Relaxed point defects in TlPb3HfNb3O13 (R3)

Each is one defect in a periodic cell, named by the atoms that it adds and removes. Nearby atoms may have rearranged, and its site needn't be the most stable one. Unless it was free, the lattice is the bulk crystal's, which may come from another functional.

O in place of one Nb atom (Hf4Nb11O53Pb12Tl4, charge +4, atomic moments summing to 0.9 μB), loosely relaxed in r2SCAN:
84
Lattice="0 8.8149 6.1092 7.6339 -4.4074 6.1092 7.6339 4.4074 -6.1092" pbc="T T T"
Pb 9.627 5.295 -3.096
O 5.384 2.987 -2.008
O 7.612 7.087 -2.017
O 10.352 3.244 -1.798
O 9.06 5.306 -0.664
O 7.77 2.879 -0.421
O 6.2 5.291 -0.448
Nb 5.645 3.475 -0.129
Nb 7.733 6.719 -0.112
Nb 3.941 0.108 -0.038
Tl 7.684 0.052 -0.03
Nb 11.507 0.154 -0.006
Nb 9.493 3.48 -0.039
Tl 3.822 6.603 0.075
O 5.346 1.369 0.224
O 3.804 3.792 0.297
O 9.312 7.896 0.3
O 7.739 10.969 0.329
O 10.392 1.67 0.411
O 6.482 8.184 0.357
O 13.18 0.963 0.491
O 2.548 1.358 0.473
O 10.941 5.062 1.046
O 3.832 -0.527 1.845
O 11.214 -0.53 1.839
O 6.142 3.505 1.821
O 1.422 3.586 1.792
O 7.615 6.095 1.817
O 5.451 10.224 1.836
O 9.958 10.121 1.872
O 9.19 3.406 1.963
O 13.23 3.653 2.502
Pb 5.756 1.308 2.821
Pb 3.489 4.343 2.823
Pb 5.943 7.601 2.831
Pb 9.515 0.888 2.924
Pb 13.316 1.38 2.936
Pb 9.648 7.86 2.912
Pb 7.483 10.989 2.889
Pb 11.166 4.178 3.004
Hf 7.603 4.362 2.953
Hf 15.138 4.379 2.951
Pb 2.141 7.823 3.043
O 7.686 8.813 3.55
O 11.219 2.14 3.716
O 3.742 2.229 3.763
O 9.34 5.069 4.018
O 5.556 -1.318 4.096
O 10.044 -1.332 4.123
O 7.374 2.623 4.094
O 1.46 5.153 4.146
O 3.712 9.29 4.115
O 6.302 5.317 4.18
O 14.095 5.549 4.232
O 11.353 9.32 4.163
O 11.572 4.857 5.346
O 5.493 -0.772 5.378
O 5.742 0.545 5.359
O 7.895 -2.377 5.509
O 8.718 0.609 5.533
O 2.543 7.366 5.52
O 10.059 7.38 5.63
O 12.863 7.436 5.582
O 3.834 4.924 5.669
O 5.293 7.382 5.686
Tl 14.91 8.687 5.799
Nb 13.268 5.57 5.941
Nb 9.391 -1.307 5.968
Nb 7.703 2.211 5.987
Tl 3.791 2.413 5.965
Nb 5.661 5.541 5.997
Nb 9.543 5.605 5.988
Nb 1.884 5.665 5.968
O 5.905 3.323 6.349
O 9.023 3.447 6.334
O 7.712 5.875 6.417
O 7.376 1.612 7.835
O 10.178 5.512 7.828
O 5.447 5.746 8.04
Pb 5.789 3.099 8.892
Hf 3.812 6.544 9.066
Pb 7.602 6.466 9.097
Hf 11.515 6.596 9.07
O 7.656 4.232 9.721

O in place of one Nb atom (Hf4Nb11O53Pb12Tl4, charge -2, atomic moments summing to 0.9 μB), loosely relaxed in r2SCAN:
84
Lattice="0 8.8149 6.1092 7.6339 -4.4074 6.1092 7.6339 4.4074 -6.1092" pbc="T T T"
Tl 7.635 4.454 -6.034
O 5.313 3.002 -2.006
O 10.091 3.158 -1.922
O 7.733 7.136 -1.938
O 7.596 2.79 -0.455
O 9.016 5.239 -0.403
O 6.188 5.286 -0.448
Nb 5.758 3.428 -0.177
Nb 11.625 0.069 -0.084
Nb 7.747 6.623 -0.098
Tl 7.668 0.012 -0.003
Nb 9.603 3.253 0.008
O 5.255 1.378 0.26
O 10.045 1.372 0.319
O 3.844 3.83 0.346
O 6.21 8.005 0.327
O 12.909 1.259 0.437
O 2.471 1.391 0.447
O 9.06 7.997 0.421
O 7.66 10.431 0.422
O 11.21 3.987 0.589
O 11.284 -0.518 1.816
O 1.483 3.59 1.828
O 3.761 -0.473 1.866
O 8.955 3.383 1.923
O 6.042 3.551 1.887
O 7.562 6.166 1.934
O 9.921 10.123 1.949
O 5.39 10.219 1.902
O 13.617 3.472 2.239
Pb 5.847 1.304 2.75
Pb 13.439 1.327 2.733
Pb 3.738 4.302 2.674
Pb 9.64 0.985 2.824
Pb 11.563 4.319 2.791
Pb 2.049 0.967 2.865
Pb 5.864 7.514 2.931
Pb 9.584 7.849 2.862
Pb 7.495 10.958 2.899
Hf 7.592 4.392 2.996
Pb 2.056 7.882 3.004
Hf 11.377 10.998 2.963
O 3.857 2.173 3.446
O 11.423 2.13 3.484
O 7.64 8.771 3.561
O 5.445 -1.16 4.099
O 10.099 -1.211 4.121
O 3.655 9.318 4.134
O 11.43 9.332 4.117
O 7.341 2.694 4.195
O 9.083 5.133 4.182
O 1.479 5.219 4.156
O 6.153 5.351 4.181
O 13.914 5.425 4.191
O 5.924 0.703 5.299
O 7.86 -1.976 5.426
O 5.688 -0.646 5.371
O 8.909 0.78 5.644
O 2.378 7.428 5.638
O 9.98 7.42 5.587
O 12.882 7.429 5.631
O 11.465 4.971 5.732
O 5.247 7.459 5.654
O 3.817 4.993 5.812
Nb 9.456 -1.231 5.98
Tl 3.808 2.169 6.02
Tl 11.482 2.163 6.004
Nb 1.849 5.6 5.981
Nb 9.518 5.651 5.982
Nb 3.941 8.842 6.031
Nb 7.775 2.274 6.055
Nb 5.679 5.433 6.091
Nb 13.312 5.43 6.054
O 9.077 3.516 6.46
O 6.194 3.605 6.493
O 7.657 6.013 6.469
O 7.391 1.667 7.896
O 9.93 5.637 8.01
O 5.399 5.898 8.059
Hf 7.594 -0.025 9.055
Pb 5.846 3.167 9.129
Pb 7.612 6.53 9.086
Hf 11.439 6.623 9.061
O 7.687 4.336 9.711

O in place of one Nb atom (Hf4Nb11O53Pb12Tl4, charge -4, atomic moments summing to 0.8 μB), loosely relaxed in r2SCAN:
84
Lattice="0 8.8149 6.1092 7.6339 -4.4074 6.1092 7.6339 4.4074 -6.1092" pbc="T T T"
O 9.764 2.905 -1.987
O 5.348 2.991 -1.938
O 7.709 7.134 -1.929
O 8.998 5.219 -0.463
O 7.566 2.75 -0.275
O 6.205 5.23 -0.306
Nb 5.707 3.298 -0.093
Nb 9.552 3.342 -0.085
Nb 7.622 6.622 -0.101
Nb 11.49 0.09 -0.009
O 12.893 1.221 0.448
O 2.459 1.35 0.436
O 5.24 1.364 0.409
O 10.021 1.369 0.386
O 3.828 3.811 0.386
O 6.212 7.977 0.355
O 9.044 7.992 0.413
O 7.64 10.431 0.361
O 11.206 3.935 0.504
O 11.447 -0.504 1.921
O 1.448 3.421 1.88
O 9.031 3.437 1.91
O 7.678 6.205 1.945
O 5.372 10.051 1.915
O 9.873 10.121 1.916
O 3.793 -0.448 1.99
O 6.031 3.523 2.017
O 13.632 3.475 2.162
Pb 13.355 1.283 2.688
Pb 11.641 4.375 2.712
Pb 1.998 1.155 2.814
Pb 9.515 1.277 2.837
Pb 9.467 7.694 2.788
Pb 5.753 7.827 2.771
Pb 7.727 10.986 2.79
Pb 3.956 4.393 2.884
Pb 8.041 -2.135 3.02
Pb 5.778 1.233 2.957
Hf 7.636 4.429 2.979
Hf 3.893 11.003 2.971
Hf 11.364 10.985 3.003
O 11.408 2.224 3.482
O 7.637 8.821 3.501
O 3.834 2.232 3.555
O 5.66 -1.518 3.704
O 10.115 -1.376 4.156
O 7.84 2.767 4.156
O 1.423 5.245 4.151
O 6.105 5.183 4.164
O 9.068 5.32 4.16
O 13.845 5.294 4.155
O 3.88 9.292 4.196
O 11.5 9.31 4.165
O 4.734 -1.052 4.581
O 7.866 -1.881 5.424
O 6.109 1.153 5.411
O 3.797 4.931 5.579
O 9.006 0.774 5.712
O 11.474 4.95 5.689
O 12.864 7.396 5.696
O 2.435 7.4 5.759
O 5.257 7.417 5.776
O 10.026 7.4 5.783
Nb 2 5.491 5.949
Nb 9.459 -1.115 6.01
Nb 7.543 2.157 5.999
Tl 11.426 2.182 6.008
Nb 9.64 5.505 5.98
Nb 13.427 5.574 5.985
Tl 7.601 -4.293 6.066
Tl 3.884 2.12 6.107
Nb 5.822 5.547 6.07
Nb 3.841 8.832 6.07
Tl 7.668 8.82 6.082
O 9.063 3.625 6.516
O 7.631 6.047 6.46
O 6.264 3.62 6.554
O 5.11 5.563 7.924
O 7.663 1.722 7.977
O 9.976 5.661 8.065
Pb 9.448 3.322 8.821
Hf 7.595 -0.031 9.026
Pb 5.713 3.499 8.96
O 7.658 4.459 9.605

O in place of one Tl atom (Hf4Nb12O53Pb12Tl3, charge -1), loosely relaxed in r2SCAN:
84
Lattice="0 8.8149 6.1092 7.6339 -4.4074 6.1092 7.6339 4.4074 -6.1092" pbc="T T T"
O 7.253 4.563 -3.678
O 5.36 2.903 -1.962
O 9.999 3.067 -2.014
O 7.475 7.064 -2.041
O 7.651 2.752 -0.45
O 9.043 5.222 -0.478
O 6.179 5.217 -0.404
Nb 9.489 3.185 -0.152
Nb 7.737 6.59 -0.17
Nb 5.653 3.406 -0.095
Tl 3.869 6.601 -0.028
O 2.383 1.383 0.293
O 10.048 1.387 0.331
O 12.86 1.406 0.346
O 3.823 3.818 0.312
O 11.467 3.866 0.292
O 6.208 7.996 0.298
O 9.02 7.969 0.299
O 7.639 10.456 0.294
O 5.232 1.358 0.364
O 3.696 -0.497 1.799
O 13.755 3.434 1.837
O 1.539 3.543 1.845
O 7.603 6.158 1.845
O 9.998 10.026 1.8
O 5.355 10.26 1.81
O 11.552 -0.33 1.936
O 6.191 3.455 1.86
O 9.243 3.574 1.872
Pb 13.291 1.335 2.528
Pb 1.918 1.026 2.784
Pb 9.694 0.96 2.784
Pb 11.308 4.403 2.793
Pb 9.497 7.823 2.753
Pb 5.778 1.338 2.915
Pb 3.62 4.392 2.898
Hf 7.676 4.407 2.938
Pb 7.411 11.058 2.902
Pb 5.854 7.502 2.956
O 11.581 2.164 3.441
O 3.894 2.315 3.614
O 7.626 8.63 3.629
O 5.299 -1.444 4.087
O 10.019 -1.266 4.087
O 7.575 2.713 4.113
O 1.51 5.124 4.103
O 9.185 5.209 4.113
O 6.246 5.343 4.1
O 13.847 5.32 4.096
O 11.409 9.327 4.101
O 3.734 9.351 4.11
O 7.621 -1.59 5.603
O 6.184 0.841 5.595
O 11.469 4.95 5.632
O 3.837 4.956 5.592
O 2.42 7.407 5.563
O 12.862 7.424 5.572
O 5.259 7.455 5.588
O 9.074 0.835 5.655
O 10.072 7.442 5.795
Nb 5.669 -0.968 5.904
Nb 11.602 8.78 5.906
Nb 9.458 -1.251 5.966
Nb 7.798 2.209 5.996
Nb 5.657 5.384 5.984
Nb 13.318 5.392 5.996
Nb 9.502 5.593 6.007
Nb 1.81 5.664 5.978
Nb 3.945 8.82 5.99
Tl 3.814 2.239 6.079
Tl 7.629 8.785 6.096
O 6.224 3.603 6.413
O 9.07 3.582 6.439
O 7.674 6.037 6.422
O 7.512 1.69 7.922
O 5.368 5.827 7.923
O 9.995 5.673 7.983
Hf 7.632 -0.016 9.05
Pb 5.899 3.159 9.044
Pb 7.478 6.51 8.983
Hf 3.788 6.612 8.995
Pb 9.635 3.523 9.087
Hf 11.473 6.636 9.054
O 7.66 4.39 9.518

O in place of one Tl atom (Hf4Nb12O53Pb12Tl3, charge -3), loosely relaxed in r2SCAN:
84
Lattice="0 8.8149 6.1092 7.6339 -4.4074 6.1092 7.6339 4.4074 -6.1092" pbc="T T T"
O 7.635 4.402 -3.894
O 5.332 2.999 -2.028
O 9.991 3.098 -2.034
O 7.581 7.095 -2.034
O 7.641 2.762 -0.472
O 6.202 5.226 -0.462
O 9.058 5.235 -0.467
Nb 9.48 3.191 -0.149
Nb 5.661 3.423 -0.146
Nb 7.768 6.621 -0.149
O 2.399 1.383 0.297
O 5.233 1.372 0.285
O 10.043 1.402 0.298
O 12.87 1.382 0.307
O 3.83 3.824 0.291
O 11.464 3.834 0.273
O 6.219 8.008 0.272
O 9.04 7.986 0.306
O 7.634 10.452 0.293
O 3.727 -0.518 1.781
O 11.359 -0.454 1.816
O 6.171 3.469 1.824
O 13.843 3.482 1.785
O 1.559 3.605 1.816
O 9.172 3.597 1.825
O 7.554 6.139 1.822
O 9.981 10.058 1.815
O 5.319 10.237 1.784
Pb 1.916 0.976 2.798
Pb 13.467 1.174 2.795
Pb 7.515 11.074 2.812
Pb 9.607 0.987 2.883
Pb 5.804 1.348 2.946
Pb 3.675 4.401 2.897
Hf 7.635 4.41 2.92
Pb 11.206 4.356 2.948
Pb 9.62 7.838 2.876
Pb 5.905 7.528 2.952
O 11.16 2.299 3.689
O 4.053 2.408 3.696
O 7.712 8.5 3.696
O 5.326 -1.469 4.094
O 10.024 -1.271 4.096
O 7.546 2.701 4.089
O 1.524 5.155 4.103
O 9.155 5.167 4.096
O 6.202 5.331 4.087
O 13.861 5.33 4.087
O 3.711 9.339 4.091
O 11.346 9.313 4.098
O 7.636 -1.616 5.562
O 6.179 0.83 5.585
O 9.046 0.828 5.63
O 11.456 4.949 5.59
O 3.829 4.975 5.624
O 2.415 7.416 5.556
O 10.02 7.423 5.638
O 12.852 7.422 5.559
O 5.257 7.451 5.587
Nb 9.462 -1.26 5.977
Nb 5.669 -0.987 5.985
Nb 7.774 2.207 5.994
Nb 5.657 5.393 5.992
Nb 13.302 5.404 5.988
Nb 9.487 5.633 5.995
Nb 1.819 5.666 5.978
Nb 3.947 8.824 5.987
Nb 11.633 8.828 5.979
Tl 3.836 2.223 6.111
Tl 11.426 2.207 6.119
Tl 7.651 8.784 6.112
O 6.212 3.602 6.4
O 9.046 3.571 6.411
O 7.651 6.04 6.401
O 7.532 1.73 7.93
O 9.989 5.658 7.939
O 5.362 5.815 7.931
Hf 7.644 -0.011 9.037
Hf 3.805 6.608 9.038
Hf 11.457 6.628 9.038
Pb 5.876 3.149 9.074
Pb 9.61 3.517 9.073
Pb 7.425 6.544 9.07
O 7.638 4.397 9.546

O in place of one Tl atom (Hf4Nb12O53Pb12Tl3, charge -2, atomic moments summing to 0.9 μB), loosely relaxed in r2SCAN:
84
Lattice="0 8.8149 6.1092 7.6339 -4.4074 6.1092 7.6339 4.4074 -6.1092" pbc="T T T"
O 7.465 4.482 -3.778
O 5.348 2.949 -2.017
O 10.001 3.112 -2.031
O 7.527 7.09 -2.042
O 7.645 2.756 -0.471
O 6.184 5.227 -0.48
O 9.055 5.238 -0.483
Nb 9.48 3.185 -0.149
Nb 5.657 3.424 -0.14
Nb 7.765 6.614 -0.146
Tl 3.824 6.603 0.013
O 2.391 1.38 0.303
O 5.232 1.365 0.299
O 10.041 1.399 0.303
O 3.83 3.822 0.288
O 11.467 3.845 0.278
O 6.212 8.006 0.275
O 9.035 7.978 0.296
O 7.638 10.455 0.303
O 12.861 1.39 0.355
O 3.713 -0.514 1.787
O 11.37 -0.444 1.834
O 6.175 3.461 1.824
O 13.822 3.465 1.807
O 1.559 3.593 1.823
O 9.199 3.599 1.833
O 7.545 6.135 1.815
O 9.992 10.041 1.814
O 5.339 10.241 1.792
Pb 1.95 0.988 2.83
Pb 13.411 1.322 2.768
Pb 7.444 11.044 2.842
Pb 9.659 0.937 2.855
Pb 5.806 1.344 2.94
Pb 3.658 4.394 2.905
Hf 7.644 4.404 2.924
Pb 11.219 4.386 2.902
Pb 9.607 7.863 2.875
Pb 5.884 7.516 2.959
O 11.371 2.221 3.575
O 3.982 2.358 3.668
O 7.678 8.577 3.671
O 5.325 -1.481 4.101
O 10.024 -1.272 4.091
O 7.535 2.701 4.089
O 1.527 5.144 4.104
O 9.171 5.161 4.09
O 6.218 5.338 4.088
O 13.868 5.343 4.088
O 3.701 9.333 4.095
O 11.354 9.317 4.105
O 7.633 -1.614 5.575
O 6.176 0.829 5.585
O 9.061 0.832 5.622
O 11.468 4.945 5.579
O 3.833 4.966 5.614
O 2.411 7.411 5.56
O 10.029 7.428 5.647
O 12.862 7.43 5.568
O 5.258 7.453 5.583
Nb 9.457 -1.264 5.978
Nb 5.665 -0.979 5.964
Nb 7.79 2.208 5.989
Nb 5.658 5.387 5.992
Nb 13.305 5.397 5.982
Nb 9.491 5.633 5.992
Nb 1.818 5.667 5.982
Nb 3.949 8.822 5.989
Nb 11.638 8.82 5.974
Tl 3.829 2.228 6.119
Tl 7.64 8.79 6.12
O 6.217 3.602 6.398
O 9.057 3.57 6.402
O 7.661 6.039 6.399
O 7.528 1.718 7.919
O 10.005 5.651 7.932
O 5.366 5.824 7.928
Hf 7.651 -0.001 9.041
Hf 3.801 6.607 9.031
Hf 11.458 6.619 9.043
Pb 5.885 3.155 9.072
Pb 9.615 3.515 9.082
Pb 7.434 6.535 9.059
O 7.645 4.397 9.542

O in place of one Pb atom (Hf4Nb12O53Pb11Tl4, charge -2), loosely relaxed in r2SCAN:
84
Lattice="0 8.8149 6.1092 7.6339 -4.4074 6.1092 7.6339 4.4074 -6.1092" pbc="T T T"
O 7.535 7.049 -2.061
O 5.317 2.93 -1.977
O 10.006 3.093 -2.004
O 9.072 5.238 -0.591
O 6.135 5.222 -0.492
O 7.609 2.824 -0.4
Nb 9.456 3.165 -0.121
Nb 5.634 3.414 -0.096
Nb 7.722 6.587 -0.108
Tl 3.85 6.616 0.101
Tl 11.415 6.608 0.054
O 6.192 7.971 0.206
O 2.356 1.394 0.313
O 5.198 1.354 0.313
O 10.01 1.384 0.32
O 12.843 1.364 0.334
O 3.806 3.829 0.326
O 11.441 3.838 0.311
O 8.99 7.972 0.321
O 7.626 10.429 0.326
O 7.681 5.984 1.727
O 13.755 3.462 1.842
O 1.541 3.617 1.843
O 10.048 10.049 1.758
O 5.357 10.3 1.814
O 3.663 -0.469 1.857
O 11.337 -0.467 1.856
O 6.108 3.431 1.87
O 9.2 3.556 1.866
Pb 7.285 11.205 2.759
Pb 9.667 0.936 2.882
Pb 13.395 1.332 2.866
Pb 11.229 4.344 2.884
Pb 3.615 4.377 2.931
Hf 7.606 4.384 2.94
Pb 9.36 7.745 2.865
Pb 2.002 0.937 3.009
Pb 5.766 1.276 2.952
O 3.799 2.202 3.625
O 11.432 2.204 3.581
O 7.333 8.181 3.706
O 8.103 9.482 3.841
O 5.319 -1.454 4.102
O 10.019 -1.262 4.119
O 7.516 2.653 4.095
O 1.507 5.133 4.106
O 9.134 5.148 4.112
O 6.183 5.214 4.133
O 13.832 5.333 4.116
O 3.625 9.323 4.139
O 11.365 9.312 4.123
O 7.615 -1.653 5.642
O 6.146 0.814 5.596
O 9.037 0.83 5.641
O 3.798 4.914 5.573
O 11.434 4.942 5.636
O 2.318 7.423 5.582
O 12.857 7.439 5.611
O 9.986 7.41 5.66
O 5.154 7.382 5.785
Nb 5.631 5.394 5.934
Nb 9.455 -1.22 6.005
Nb 5.636 -0.99 5.975
Nb 7.752 2.213 6.006
Nb 13.284 5.345 6.004
Nb 1.825 5.615 5.997
Nb 9.466 5.611 5.994
Nb 3.917 8.81 6.015
Nb 11.571 8.797 5.971
Tl 7.544 8.755 6.146
O 6.191 3.577 6.45
O 9.033 3.561 6.422
O 7.628 6.007 6.435
O 7.499 1.7 7.93
O 9.963 5.639 7.957
O 5.376 5.714 7.999
Pb 7.4 6.527 8.944
Pb 5.837 3.18 8.957
Hf 3.795 6.566 9.038
Hf 7.614 -0.019 9.067
Pb 9.691 3.495 9.061
Hf 11.427 6.592 9.066
O 7.658 4.378 9.631
Tl 7.624 4.446 12.159

O in place of one Pb atom (Hf4Nb12O53Pb11Tl4, charge -4), relaxed in r2SCAN:
84
Lattice="0 8.8149 6.1092 7.6339 -4.4074 6.1092 7.6339 4.4074 -6.1092" pbc="T T T"
Tl 7.638 4.421 -6.06
O 5.369 2.956 -1.954
O 10.049 3.129 -1.992
O 7.579 7.116 -2.005
O 7.67 2.769 -0.467
O 9.098 5.247 -0.527
O 6.257 5.212 -0.424
Nb 9.488 3.215 -0.11
Nb 5.673 3.425 -0.067
Nb 7.765 6.622 -0.077
Tl 3.908 6.652 -0.01
O 2.424 1.431 0.325
O 10.045 1.408 0.31
O 12.891 1.378 0.342
O 3.858 3.864 0.323
O 11.494 3.855 0.327
O 6.258 8.012 0.252
O 9.066 8.005 0.316
O 7.677 10.458 0.329
O 5.253 1.386 0.358
O 3.709 -0.476 1.844
O 11.382 -0.446 1.845
O 13.829 3.472 1.847
O 1.514 3.637 1.817
O 9.199 3.612 1.842
O 7.746 6.105 1.816
O 10.003 10.074 1.848
O 5.392 10.335 1.817
O 6.222 3.444 1.862
O 3.783 6.628 2.366
Pb 9.682 0.925 2.832
Pb 13.445 1.305 2.804
Pb 11.258 4.374 2.84
Pb 9.428 7.85 2.885
Pb 7.447 10.98 2.934
Pb 2.107 0.953 3.004
Pb 5.887 1.247 2.978
Hf 7.649 4.446 2.972
Pb 3.832 4.584 3.038
Pb 2.122 7.855 3.029
O 11.46 2.202 3.188
O 7.785 8.984 3.705
O 3.945 1.852 3.779
O 5.345 -1.433 4.121
O 10.069 -1.222 4.125
O 7.548 2.72 4.147
O 1.541 5.211 4.128
O 6.182 5.239 4.131
O 9.181 5.153 4.137
O 13.875 5.372 4.135
O 11.386 9.331 4.118
O 3.718 9.369 4.16
O 7.659 -1.64 5.607
O 6.215 0.822 5.633
O 9.057 0.853 5.647
O 3.849 4.99 5.645
O 11.489 5.001 5.641
O 10.031 7.447 5.642
O 12.886 7.466 5.612
O 2.408 7.442 5.651
O 5.267 7.45 5.748
Nb 9.512 -1.187 6.043
Nb 5.701 -0.971 6.002
Nb 7.813 2.248 6.048
Nb 5.711 5.431 5.985
Nb 13.33 5.379 6.044
Nb 1.873 5.632 6.016
Nb 9.528 5.631 6.035
Nb 3.992 8.826 6.01
Nb 11.594 8.819 5.976
Tl 7.624 8.806 6.066
Tl 3.853 2.205 6.152
O 7.675 6.042 6.407
O 6.246 3.63 6.471
O 9.095 3.595 6.453
O 10.04 5.725 7.941
O 7.518 1.736 7.955
O 5.372 5.804 7.976
Hf 3.825 6.605 9.04
Hf 7.668 0.022 9.093
Pb 5.769 3.182 9.061
Pb 7.395 6.553 9.095
Hf 11.485 6.626 9.085
O 7.278 4.533 9.893

O in place of one Pb atom (Hf4Nb12O53Pb11Tl4, charge -1, atomic moments summing to 0.8 μB), loosely relaxed in r2SCAN:
84
Lattice="0 8.8149 6.1092 7.6339 -4.4074 6.1092 7.6339 4.4074 -6.1092" pbc="T T T"
Pb 7.212 2.403 -3.279
O 7.527 7.047 -2.068
O 5.299 2.936 -1.999
O 10.024 3.127 -2.007
O 6.125 5.213 -0.581
O 9.079 5.246 -0.587
O 7.614 2.764 -0.499
Nb 9.45 3.175 -0.123
Nb 5.632 3.427 -0.091
Nb 7.74 6.606 -0.09
Tl 11.442 6.594 0.06
Tl 7.585 0.034 0.21
Tl 3.873 6.635 0.155
O 6.202 7.994 0.172
O 5.227 1.346 0.266
O 2.375 1.401 0.309
O 9.982 1.383 0.279
O 12.836 1.367 0.313
O 3.818 3.831 0.327
O 11.444 3.827 0.322
O 7.625 10.44 0.345
O 9.018 7.955 0.362
O 7.55 5.917 1.664
O 3.682 -0.475 1.841
O 11.278 -0.488 1.826
O 6.143 3.395 1.833
O 1.549 3.647 1.848
O 9.186 3.575 1.841
O 9.997 10.003 1.842
O 5.344 10.317 1.812
O 13.744 3.465 1.859
Pb 11.228 4.306 2.875
Hf 7.6 4.379 2.946
Pb 9.715 7.839 2.87
Pb 2.01 0.934 3.03
Pb 9.661 0.92 3.008
Pb 5.774 1.272 3.015
Pb 13.438 1.319 2.972
Pb 3.621 4.392 2.989
O 7.332 8.131 3.098
O 11.448 2.185 3.634
O 3.809 2.203 3.664
O 7.8 9.199 3.859
O 5.326 -1.452 4.112
O 10.017 -1.243 4.125
O 7.504 2.643 4.093
O 1.5 5.112 4.148
O 6.158 5.193 4.127
O 9.124 5.159 4.095
O 13.844 5.374 4.11
O 3.602 9.315 4.127
O 11.332 9.312 4.112
O 6.139 0.817 5.593
O 9.047 0.84 5.612
O 3.797 4.931 5.613
O 11.432 4.968 5.64
O 2.334 7.408 5.623
O 9.957 7.434 5.581
O 12.852 7.457 5.606
O 7.619 -1.655 5.67
O 5.206 7.407 5.744
Nb 5.641 5.397 5.944
Nb 9.461 -1.226 6.034
Nb 5.644 -0.994 5.996
Nb 7.761 2.224 6.013
Nb 13.278 5.369 6
Nb 1.814 5.619 6.024
Nb 9.459 5.636 5.969
Nb 3.945 8.806 6.006
Nb 11.569 8.816 6.003
Tl 7.622 -4.38 6.102
O 9.032 3.577 6.401
O 7.623 6.052 6.415
O 6.206 3.588 6.453
O 7.517 1.703 7.931
O 9.937 5.646 7.944
O 5.375 5.739 7.994
Pb 5.872 3.16 8.994
Pb 7.398 6.514 8.958
Hf 3.812 6.591 9.047
Hf 7.612 -0.019 9.076
Pb 9.689 3.499 9.054
Hf 11.396 6.589 9.063
O 7.666 4.385 9.681

O in place of one Pb atom (Hf4Nb12O53Pb11Tl4, charge -3, atomic moments summing to 0.9 μB), loosely relaxed in r2SCAN:
84
Lattice="0 8.8149 6.1092 7.6339 -4.4074 6.1092 7.6339 4.4074 -6.1092" pbc="T T T"
Tl 7.635 4.422 -6.083
O 5.373 2.946 -1.953
O 10.052 3.128 -1.975
O 7.587 7.104 -2.027
O 6.202 5.247 -0.471
O 9.095 5.25 -0.53
O 7.666 2.794 -0.439
Nb 9.498 3.203 -0.088
Nb 5.677 3.43 -0.08
Nb 7.781 6.621 -0.071
Tl 3.95 6.665 -0.072
O 6.222 7.99 0.206
O 2.426 1.438 0.337
O 10.048 1.41 0.328
O 3.862 3.896 0.332
O 11.493 3.858 0.338
O 9.05 8.01 0.32
O 7.669 10.446 0.325
O 5.249 1.396 0.359
O 12.889 1.381 0.353
O 1.554 3.675 1.826
O 7.718 6.082 1.791
O 5.386 10.321 1.808
O 3.724 -0.47 1.861
O 11.375 -0.441 1.867
O 6.203 3.457 1.862
O 13.825 3.467 1.861
O 9.221 3.614 1.868
O 10 10.076 1.85
O 3.724 6.603 2.069
Pb 9.694 0.907 2.935
Pb 13.501 1.329 2.885
Pb 11.233 4.399 2.916
Pb 3.76 4.498 2.937
Pb 9.443 7.904 2.906
Pb 7.451 10.956 2.929
Pb 2.095 0.931 3.009
Pb 5.856 1.256 2.962
Hf 7.641 4.439 2.971
Pb 2.093 7.893 2.978
O 11.485 2.214 3.52
O 3.915 1.949 3.723
O 7.784 8.986 3.713
O 5.348 -1.445 4.136
O 10.077 -1.227 4.132
O 7.555 2.711 4.135
O 1.553 5.22 4.12
O 6.191 5.241 4.138
O 9.177 5.158 4.139
O 13.878 5.384 4.127
O 11.369 9.326 4.135
O 3.716 9.363 4.165
O 7.666 -1.63 5.634
O 6.221 0.822 5.632
O 9.101 0.871 5.609
O 11.482 4.944 5.618
O 12.881 7.461 5.62
O 3.839 4.98 5.655
O 10.036 7.435 5.669
O 2.399 7.451 5.668
O 5.255 7.441 5.76
Nb 9.506 -1.192 6.04
Nb 5.691 -0.964 6.015
Nb 7.817 2.248 6.035
Nb 5.69 5.421 5.97
Nb 13.328 5.378 6.035
Nb 1.873 5.645 6.007
Nb 9.514 5.637 6.035
Nb 3.991 8.829 6.014
Nb 11.604 8.827 6.002
Tl 3.855 2.209 6.144
Tl 7.632 8.815 6.065
O 7.675 6.036 6.426
O 6.252 3.62 6.46
O 9.111 3.582 6.456
O 7.527 1.733 7.942
O 10.046 5.688 7.951
O 5.375 5.785 7.989
Pb 5.795 3.185 9.03
Hf 7.668 0.026 9.094
Pb 7.377 6.549 9.056
Hf 3.827 6.598 9.053
Hf 11.492 6.615 9.081
O 7.395 4.487 9.803
